Relaxed surfaces of Ba2FeTaO6 (Fm-3m)

Miller indices refer to the conventional cell with roughly a = 8.1 Å. A slab's termination, or an adsorbate's site, needn't be the most stable one. Unless it was free, the lattice is the bulk crystal's, which may come from another functional.

A (100) slab (12 Ba, 6 Fe, 36 O and 6 Ta atoms), relaxed in r2SCAN+U with the first 20 atoms held:
60
Lattice="5.7408 0 0 0 11.4816 0 0 0 25.9796" pbc="T T F"
Ta 0 0 11.959
O 1.413 1.413 11.959
O 4.328 1.413 11.959
Fe 2.87 2.87 11.959
O 1.413 4.328 11.959
O 4.328 4.328 11.959
Ta 0 5.741 11.959
O 1.413 7.154 11.959
O 4.328 7.154 11.959
Fe 2.87 8.611 11.959
O 1.413 10.068 11.959
O 4.328 10.068 11.959
O 0 0 13.958
Ba 2.87 0 13.989
Ba 0 2.87 13.989
O 2.87 2.87 14.02
O 0 5.741 13.958
Ba 2.87 5.741 13.989
Ba 0 8.611 13.989
O 2.87 8.611 14.02
O 1.469 1.467 7.905
O 4.272 1.467 7.905
O 1.469 4.27 7.905
O 4.272 4.27 7.905
O 1.469 7.208 7.905
O 4.272 7.208 7.905
O 1.469 10.011 7.905
O 4.272 10.011 7.905
Fe 0 0.001 7.994
Ta 2.87 2.87 8.007
Fe 0 5.742 7.994
Ta 2.87 8.611 8.007
Ba 2.87 -0.001 9.829
Ba 0 2.87 9.829
Ba 2.87 5.74 9.829
Ba 0 8.611 9.829
O 0 -0.001 9.947
O 2.87 2.87 9.889
O 0 5.74 9.947
O 2.87 8.611 9.889
Ta 2.87 2.871 16.041
Ta 2.87 8.611 16.041
Fe 0 0.001 16.121
O 1.461 1.461 16.055
O 4.28 1.461 16.055
O 1.461 4.279 16.055
O 4.279 4.279 16.055
Fe 0 5.742 16.121
O 1.461 7.202 16.055
O 4.28 7.202 16.055
O 1.461 10.02 16.055
O 4.279 10.02 16.055
Ba 2.87 0 17.958
Ba 0 2.872 17.958
O 2.87 2.87 18.022
Ba 2.87 5.741 17.958
Ba 0 8.612 17.958
O 2.87 8.611 18.022
O 0 -0.001 18.058
O 0 5.74 18.058

A (111) slab (16 Ba, 8 Fe, 48 O and 8 Ta atoms), relaxed in r2SCAN+U:
80
Lattice="5.7408 0 0 0 9.9434 0 0 0 34.5494" pbc="T T F"
Fe 0 6.639 8.382
O 1.481 5.81 8.927
O 4.259 5.81 8.927
Ba 0 3.124 8.995
O 0 8.322 8.989
O 2.87 3.428 9.089
Ba 2.87 8.515 9.146
O 1.383 0.783 9.194
O 4.358 0.783 9.194
Ta 0 0.079 10.228
Ta 2.87 4.897 10.196
Ba 2.87 1.658 11.323
O 1.428 4.2 11.326
O 4.312 4.2 11.326
O 2.87 6.646 11.32
O 0 1.657 11.432
O 1.415 9.062 11.417
O 4.326 9.062 11.417
Ba 0 6.651 11.564
Fe 2.87 8.273 12.536
Fe 0 3.315 12.61
Ba 0 9.934 13.743
O 2.87 0.041 13.771
O 1.461 2.503 13.757
O 4.28 2.503 13.757
O 0 4.991 13.775
Ba 2.87 4.981 13.754
O 1.413 7.418 13.803
O 4.328 7.418 13.803
Ta 2.87 1.656 14.905
Ta 0 6.629 14.969
O 1.454 0.854 16.064
O 4.286 0.854 16.064
Ba 0 3.308 16.114
O 2.87 3.294 16.082
O 1.412 5.797 16.105
O 4.329 5.797 16.105
O 0 8.257 16.094
Ba 2.87 8.293 16.081
Fe 0 0.019 17.275
Fe 2.87 4.952 17.275
Ba 2.87 1.663 18.436
O 1.459 9.118 18.445
O 4.282 9.118 18.445
O 0 1.677 18.467
O 1.416 4.118 18.485
O 4.325 4.118 18.485
Ba 0 6.622 18.469
O 2.87 6.658 18.456
Ta 0 3.316 19.644
Ta 2.87 8.287 19.581
O 1.458 7.497 20.747
O 4.283 7.497 20.747
O 1.41 2.469 20.793
O 4.331 2.469 20.793
O 0 4.931 20.778
Ba 2.87 4.981 20.806
Ba 0 9.934 20.796
O 2.87 9.924 20.774
Fe 2.87 1.657 21.939
Fe 0 6.642 22.014
Ba 2.87 8.264 22.985
O 2.87 3.314 23.118
O 1.455 5.853 23.132
O 4.286 5.853 23.132
O 1.442 0.772 23.223
O 4.299 0.772 23.223
Ba 0 3.314 23.226
O 0 8.269 23.229
Ta 2.87 4.893 24.322
Ta 0 0.075 24.353
O 1.488 4.189 25.355
O 4.253 4.189 25.355
Ba 0 6.4 25.403
O 0 1.543 25.46
Ba 2.87 1.848 25.554
O 2.87 6.593 25.56
O 1.389 9.105 25.622
O 4.352 9.105 25.622
Fe 2.87 8.276 26.167

A (100) slab (12 Ba, 6 Fe, 36 O and 6 Ta atoms), relaxed in r2SCAN+U:
60
Lattice="5.7408 0 0 0 11.4816 0 0 0 27.9781" pbc="T T F"
O 2.87 2.87 7.931
O 2.87 8.611 7.931
Ba 0 2.869 8.071
Ba 0 8.61 8.071
Ta 2.87 2.87 9.778
Ta 2.87 8.611 9.778
O 1.379 1.466 9.868
O 4.361 1.466 9.868
O 1.379 4.274 9.868
O 4.362 4.274 9.868
O 1.379 7.206 9.868
O 4.361 7.206 9.868
O 1.379 10.015 9.868
O 4.362 10.015 9.868
Fe 0 -0.001 10.107
Fe 0 5.74 10.107
Ba 2.87 0 11.883
O 2.87 2.871 11.903
Ba 2.87 5.741 11.883
O 2.87 8.611 11.903
Ba 0 2.87 11.965
O 0 5.74 11.998
Ba 0 8.611 11.965
O 0 11.48 11.998
Ta 0 0 13.989
O 1.406 1.402 13.989
O 4.334 1.402 13.989
Fe 2.87 2.87 13.989
O 1.406 4.339 13.989
O 4.334 4.339 13.989
Ta 0 5.741 13.989
O 1.406 7.143 13.989
O 4.334 7.143 13.989
Fe 2.87 8.611 13.989
O 1.406 10.079 13.989
O 4.334 10.079 13.989
O 0 0.001 15.98
Ba 0 2.871 16.013
O 0 5.742 15.98
Ba 0 8.612 16.013
Ba 2.87 0 16.095
O 2.87 2.87 16.076
Ba 2.87 5.74 16.095
O 2.87 8.611 16.076
Fe 0 0.001 17.871
Fe 0 5.742 17.871
O 1.379 1.467 18.11
O 4.362 1.467 18.11
O 1.379 4.275 18.11
O 4.361 4.275 18.11
O 1.379 7.207 18.11
O 4.362 7.207 18.11
O 1.379 10.016 18.11
O 4.361 10.016 18.11
Ta 2.87 2.871 18.2
Ta 2.87 8.611 18.2
Ba 0 2.871 19.907
Ba 0 8.612 19.907
O 2.87 2.871 20.048
O 2.87 8.612 20.048

A (110) slab (16 Ba, 8 Fe, 48 O and 8 Ta atoms), relaxed in r2SCAN+U:
80
Lattice="9.9434 0 0 -3.3145 9.3747 0 0 0 27.2376" pbc="T T F"
O 0.815 1.154 8.017
O 2.499 3.534 8.017
O 4.13 5.841 8.017
O 5.813 8.221 8.017
Ta 1.657 2.344 9.104
Ta 4.972 7.031 9.104
O 3.407 1.106 9.24
Ba 8.416 1.08 9.2
O -0.093 3.581 9.24
Ba 4.841 3.608 9.2
Ba 1.788 5.767 9.2
O 6.722 5.793 9.24
Ba -1.788 8.295 9.2
O 3.222 8.269 9.24
Fe 4.972 0 9.611
Fe -1.657 4.687 9.611
O 5.847 1.237 10.691
O 7.411 3.45 10.691
O -0.782 5.925 10.691
O 0.782 8.137 10.691
O 0.841 1.189 10.767
O 2.474 3.498 10.767
O 4.155 5.876 10.767
O 5.788 8.186 10.767
Fe 0 0 12.097
Fe 3.314 4.687 12.097
Ba 3.257 1.213 12.169
O 8.254 1.194 12.164
Ta 6.629 2.344 12.217
Ba 0.058 3.475 12.169
O 5.004 3.493 12.164
O 1.625 5.882 12.164
Ba 6.571 5.9 12.169
Ta 0 7.031 12.217
O -1.625 8.18 12.164
Ba 3.372 8.162 12.169
O 5.808 1.183 13.539
O 7.45 3.505 13.539
O -0.821 5.87 13.539
O 0.821 8.192 13.539
O 0.836 1.183 13.698
O 2.479 3.505 13.698
O 4.15 5.87 13.698
O 5.793 8.192 13.698
Ta 1.657 2.344 15.02
Ta 4.972 7.031 15.02
Fe 4.972 0 15.141
O 3.282 1.194 15.073
Ba 8.229 1.213 15.069
O 0.032 3.493 15.073
Ba 5.029 3.475 15.069
Fe -1.657 4.687 15.141
Ba 1.6 5.9 15.069
O 6.597 5.882 15.073
Ba -1.6 8.162 15.069
O 3.347 8.18 15.073
O 0.875 1.237 16.547
O 5.812 1.189 16.47
O 2.439 3.45 16.547
O 7.445 3.498 16.47
O -0.816 5.876 16.47
O 4.19 5.925 16.547
O 5.754 8.137 16.547
O 0.816 8.186 16.47
Fe 0 0 17.626
Fe 3.314 4.687 17.626
Ba 3.445 1.08 18.038
O 8.379 1.106 17.998
Ba -0.13 3.608 18.038
O 4.879 3.581 17.998
O 1.75 5.793 17.998
Ba 6.759 5.767 18.038
O -1.75 8.269 17.998
Ba 3.184 8.295 18.038
Ta 6.629 2.344 18.133
Ta 0 7.031 18.133
O 5.787 1.154 19.22
O 7.471 3.534 19.22
O -0.842 5.841 19.22
O 0.842 8.221 19.22

A (221) slab (32 Ba, 16 Fe, 96 O and 16 Ta atoms), relaxed in r2SCAN+U:
160
Lattice="11.4816 0 0 0 17.2224 0 0 0 27.9781" pbc="T T F"
O 4.264 4.563 7.974
O 7.231 4.57 7.997
O 1.449 4.329 8.051
O 10.006 4.357 8.069
Fe 11.454 0.261 8.331
Ba 3.077 2.213 8.373
Ba 8.425 2.258 8.372
O 11.421 2.032 8.542
O 5.761 2.29 8.587
Ta 5.738 4.141 8.976
Ta 11.475 4.071 9.117
O 10.056 16.65 9.088
O 1.442 16.775 9.079
O 7.228 16.638 9.244
O 4.256 16.828 9.224
Fe 8.655 12.551 9.726
O 8.703 14.327 9.733
Ba 2.867 5.745 9.779
Ba 8.606 5.748 9.812
Ba 5.578 14.455 9.78
O 11.462 5.992 9.914
O 5.763 6.091 9.924
O 2.846 14.52 9.943
Ba 0.215 14.284 9.981
Ta 2.946 16.34 10.411
O 7.184 11.874 10.492
Ta 8.556 16.312 10.453
O 4.283 3.565 10.579
O 7.217 3.552 10.61
O 10.054 11.85 10.604
O 4.386 11.904 10.646
O 1.371 3.475 10.654
O 10.079 3.456 10.673
O 1.332 11.892 10.753
Ba 5.748 1.101 10.939
Fe 5.768 7.619 10.979
Fe 11.457 7.585 11.001
O 8.657 0.91 11.123
O 2.81 1.032 11.17
O 5.813 9.518 11.167
O 11.427 9.48 11.244
Ba 0.011 1.108 11.325
Ba 2.858 9.732 11.316
Ba 8.62 9.586 11.535
Fe 2.879 2.956 11.78
Fe 8.604 3.004 11.839
O 7.26 15.706 11.833
O 4.313 15.844 11.84
O 1.529 7.25 11.949
Ta 5.692 11.453 11.853
O 10.062 15.721 11.853
O 1.396 15.832 11.874
O 4.218 7.283 11.959
Ta 0.056 11.443 12.022
O 7.25 7.222 12.063
O 9.973 7.2 12.061
O 5.798 13.334 12.525
Ba 2.895 13.43 12.474
Ba 5.741 4.768 12.566
O 11.434 13.31 12.644
Ba 11.479 4.748 12.665
O 2.873 4.869 12.66
O 8.611 4.846 12.753
Ba 8.623 13.445 12.82
O 4.375 10.948 13.229
Fe 5.747 15.332 13.217
Fe 0.008 15.381 13.18
O 4.328 2.383 13.255
O 7.18 2.368 13.253
O 1.395 10.926 13.33
O 7.198 10.976 13.291
O 10.052 2.348 13.363
O 1.413 2.361 13.372
Ta 2.881 6.688 13.37
O 10.026 10.956 13.363
Ta 8.6 6.665 13.514
Ba 2.881 0 13.769
Ba 8.614 17.188 13.812
O 5.765 0.028 13.894
O 11.465 0.009 13.965
O 2.889 8.601 14.019
O 8.588 8.582 14.089
Ba 5.74 8.644 14.17
Ba 11.473 8.61 14.214
Ta 5.754 1.945 14.47
Ta 11.473 1.922 14.613
O 1.459 6.249 14.612
O 4.301 6.263 14.62
O 4.327 14.876 14.62
O 7.173 6.242 14.73
O 10.026 6.227 14.728
O 1.477 14.906 14.653
O 7.155 14.856 14.692
Fe 2.864 10.451 14.803
Fe 8.607 10.501 14.767
O 9.978 14.884 14.754
O 5.742 3.763 15.231
Ba 5.731 12.387 15.163
O -0.001 3.741 15.323
Ba 2.874 3.862 15.318
O 2.92 12.522 15.339
Ba 8.612 3.842 15.417
Ba 11.458 12.402 15.508
O 8.556 12.498 15.458
O 4.38 1.41 15.922
O 7.104 1.388 15.92
O 10.135 1.327 16.024
O 1.343 1.361 16.035
Ta 2.815 14.389 15.961
Fe 5.749 5.606 16.145
O 1.476 10 16.109
O 10.04 9.988 16.143
O 4.291 10.112 16.13
O 7.094 10.126 16.15
Ta 8.662 14.379 16.13
Fe 11.474 5.655 16.204
Ba 5.733 16.246 16.448
Ba 2.861 7.502 16.657
Ba 0.013 16.101 16.667
O 2.926 16.353 16.739
O 0.062 7.578 16.813
O 8.54 16.314 16.817
O 5.696 7.7 16.86
Fe 2.897 1.025 16.983
Fe 8.585 0.991 17.004
Ba 8.606 7.509 17.044
O 1.54 13.941 17.231
O 1.501 5.136 17.329
O 4.274 5.154 17.31
O 9.967 13.929 17.338
O 10.07 5.046 17.404
O 7.136 5.058 17.374
O 4.299 13.983 17.379
Ta 5.798 9.52 17.53
O 7.169 13.958 17.49
Ta 11.407 9.492 17.572
O 0.025 11.313 18.04
Ba 2.656 11.549 18.002
O 8.59 2.519 18.06
O 2.892 2.618 18.069
Ba 0.004 2.865 18.203
Ba 5.746 2.862 18.171
Ba 8.775 11.377 18.202
O 5.65 11.506 18.251
Fe 5.698 13.281 18.257
O 7.125 9.195 18.739
O 10.098 9.004 18.759
Ta 2.878 4.539 18.867
O 1.43 9.058 18.903
O 4.298 9.182 18.895
Ta 8.614 4.469 19.007
O 8.593 6.319 19.396
O 2.931 6.578 19.441
Ba 5.928 6.352 19.611
Ba 11.276 6.396 19.609
Fe 2.899 8.349 19.652
O 1.423 4.28 19.933
O 4.347 4.254 19.914
O 7.123 4.039 19.987
O 10.089 4.046 20.008

A (210) slab (24 Ba, 12 Fe, 72 O and 12 Ta atoms), relaxed in r2SCAN+U with the first 60 atoms held:
120
Lattice="9.9434 0 0 3.3145 14.8227 0 0 0 27.5583" pbc="T T F"
O 5.813 0.342 11.503
O 0.841 0.376 11.475
Fe 4.972 2.223 11.503
O 4.13 4.105 11.503
O 9.102 4.071 11.531
Ta 3.314 5.929 11.503
O 2.499 7.753 11.503
O 7.47 7.788 11.475
Fe 11.601 9.635 11.503
O 5.788 11.482 11.531
O 10.759 11.516 11.503
Ta 9.943 13.34 11.503
Ba 1.657 2.965 12.411
O 6.654 2.976 12.425
O 4.946 6.659 12.397
Ba 9.943 6.67 12.411
O 3.34 10.387 12.425
Ba 8.286 10.376 12.411
Ba 6.629 14.082 12.411
O 11.575 14.07 12.397
Fe 0 0 13.318
O 4.13 1.847 13.346
O 9.102 1.881 13.318
Ta 8.286 3.706 13.318
O 7.47 5.53 13.318
O 2.499 5.564 13.29
Fe 6.629 7.411 13.318
O 5.788 9.293 13.318
O 10.759 9.259 13.346
Ta 4.972 11.117 13.318
O 4.156 12.941 13.318
O 9.127 12.976 13.29
Ba 6.629 0.741 14.226
O 1.683 0.753 14.24
Ba 4.972 4.447 14.226
O 9.918 4.435 14.212
Ba 3.314 8.152 14.226
O 8.312 8.164 14.24
O 6.603 11.847 14.212
Ba 11.601 11.858 14.226
Ta 3.314 1.482 15.134
O 2.499 3.307 15.134
O 7.47 3.341 15.106
Fe 1.657 5.188 15.134
O 10.759 7.069 15.134
Ta 9.943 8.894 15.134
O 9.127 10.718 15.134
O 4.156 10.752 15.106
Fe 8.286 12.599 15.134
O 7.445 14.481 15.134
O 5.788 7.035 15.162
O 12.417 14.446 15.162
O 4.946 2.212 16.028
Ba 9.943 2.223 16.041
Ba 8.286 5.929 16.041
Ba 6.629 9.635 16.041
O 11.575 9.623 16.028
Ba 4.972 13.34 16.041
O 3.34 5.94 16.055
O 9.969 13.352 16.055
O 2.701 1.199 8.064
O 9.329 8.61 8.064
O 0.045 0.024 8.885
Ba 4.976 0.178 8.915
Ba 3.41 3.573 8.919
O 6.674 7.435 8.886
Ba 11.605 7.589 8.915
Ba 10.039 10.984 8.919
Ta 1.632 0.678 9.514
Ta 8.261 8.089 9.514
O 0.77 2.729 9.583
O 9.161 6.187 9.593
O 7.399 10.14 9.583
O 5.847 13.599 9.593
O 5.72 2.56 9.683
O 3.982 6.226 9.721
O 2.405 9.971 9.683
O 10.611 13.637 9.721
Fe 10.025 4.471 9.943
Fe 6.711 11.883 9.943
Ba 8.299 1.388 10.51
Ba 6.548 5.233 10.51
Ba 4.985 8.799 10.51
Ba 3.233 12.644 10.51
O 1.669 5.202 10.572
O 8.298 12.613 10.572
O 3.268 1.464 10.665
O 9.897 8.875 10.665
Fe 6.765 3.012 16.841
Fe 3.451 10.423 16.841
O 7.382 1.1 16.935
O 5.749 4.765 16.944
O 4.068 8.511 16.935
O 12.378 12.176 16.944
O 2.579 1.124 16.985
O 10.759 4.825 16.992
O 9.208 8.535 16.985
O 7.445 12.236 16.992
Ta 4.967 6.648 17.058
Ta 11.596 14.06 17.058
O 6.637 7.396 17.72
O 3.323 14.807 17.72
O 8.285 3.675 17.881
O 4.97 11.086 17.881
Ba 3.304 3.845 18.008
Ba 1.793 7.35 17.956
Ba 9.933 11.257 18.008
Ba 8.422 14.762 17.956
Fe 1.48 0.719 18.507
Fe 8.109 8.131 18.507
O 4.046 6.263 18.611
O 10.675 13.674 18.611
O 0.894 2.517 18.741
Ta 9.937 4.524 18.662
O 7.523 9.929 18.741
Ta 6.622 11.936 18.662
O 9.127 6.33 18.764
O 5.812 13.741 18.764
O 1.425 5.002 19.676
O 8.053 12.414 19.676

A (100) slab (24 Ba, 12 Fe, 72 O and 12 Ta atoms), relaxed in r2SCAN+U:
120
Lattice="5.7408 0 0 0 22.9633 0 0 0 28.0404" pbc="T T F"
O 0 5.468 7.843
Ba 0 2.832 8.028
O 2.87 2.891 7.973
Ba 2.87 5.667 7.978
Ba 0 20.183 8.046
O 2.87 20.237 7.987
O 0 22.856 7.969
Ba 2.87 22.929 8.082
Fe 0 5.877 9.641
O 1.541 7.273 9.737
O 4.2 7.273 9.737
O 1.46 1.455 9.944
O 4.28 1.455 9.944
Ta 2.87 2.88 9.941
O 1.387 18.633 9.893
O 4.354 18.633 9.893
Ta 2.87 19.95 9.867
Fe 0 22.91 9.905
O 1.473 4.301 9.952
O 4.268 4.301 9.952
Ta 2.87 8.738 10.049
O 1.457 10.068 9.955
O 4.284 10.068 9.955
O 1.466 12.952 9.966
O 4.275 12.952 9.966
O 1.472 15.732 9.985
O 4.269 15.732 9.985
O 1.463 21.448 9.998
O 4.278 21.448 9.998
Fe 0 11.568 10.072
Ta 2.87 14.352 10.106
Fe 0 17.113 10.144
Ba 2.87 5.709 11.91
Ba 0 8.604 11.881
O 2.87 8.609 11.913
O 0 0.011 12.038
Ba 0 2.86 11.96
O 2.87 2.878 11.974
O 0 5.873 11.993
O 0 11.515 12.021
Ba 2.87 11.51 11.964
O 2.87 14.319 11.976
Ba 0 14.362 11.992
O 0 17.163 12.049
Ba 2.87 17.256 11.998
O 2.87 19.983 11.973
Ba 0 20.097 11.993
Ba 2.87 22.912 11.972
Ta 0 5.753 13.915
Ta 0 0 14.021
O 1.414 1.426 14.032
O 4.326 1.426 14.032
Fe 2.87 2.851 14.025
O 1.401 4.385 13.973
O 4.34 4.385 13.973
O 1.43 7.21 14.01
O 4.31 7.21 14.01
Fe 2.87 8.582 13.996
O 1.416 10.075 13.988
O 4.325 10.075 13.988
Ta 0 11.481 14.02
Fe 2.87 14.38 14.045
O 1.43 15.752 14.032
O 4.31 15.752 14.032
Fe 2.87 20.112 14.016
O 1.414 21.537 14.01
O 4.326 21.537 14.01
O 1.416 12.888 14.054
O 4.325 12.888 14.054
Ta 0 17.209 14.126
O 1.401 18.578 14.069
O 4.34 18.578 14.069
Ba 0 2.866 16.049
Ba 2.87 5.707 16.044
O 0 5.799 15.993
Ba 0 8.601 16.049
O 0 11.447 16.021
O 0 17.09 16.048
O 0 22.951 16.004
Ba 2.87 0.051 16.07
O 2.87 2.979 16.069
O 2.87 8.643 16.065
Ba 2.87 11.452 16.077
O 2.87 14.353 16.128
Ba 2.87 17.253 16.131
Ba 0 20.103 16.081
O 2.87 20.084 16.068
Ba 0 14.359 16.16
Fe 0 5.851 17.897
Ta 2.87 8.611 17.935
O 1.463 1.514 18.043
O 4.278 1.514 18.043
Fe 0 11.396 17.969
Ta 2.87 14.225 17.993
Fe 0 0.053 18.136
O 1.387 4.328 18.149
O 4.354 4.328 18.149
O 1.472 7.23 18.056
O 4.269 7.23 18.056
O 1.466 10.01 18.075
O 4.275 10.01 18.075
O 1.457 12.893 18.087
O 4.284 12.893 18.087
O 1.473 18.66 18.089
O 4.268 18.66 18.089
Ta 2.87 20.082 18.1
O 1.46 21.506 18.098
O 4.28 21.506 18.098
Ta 2.87 3.013 18.174
O 1.541 15.688 18.305
O 4.2 15.688 18.305
Fe 0 17.087 18.4
Ba 2.87 0.034 19.959
Ba 0 2.779 19.996
Ba 0 20.131 20.013
O 0 0.107 20.072
O 2.87 2.724 20.054
Ba 2.87 17.296 20.064
O 2.87 20.069 20.068
O 0 17.495 20.198
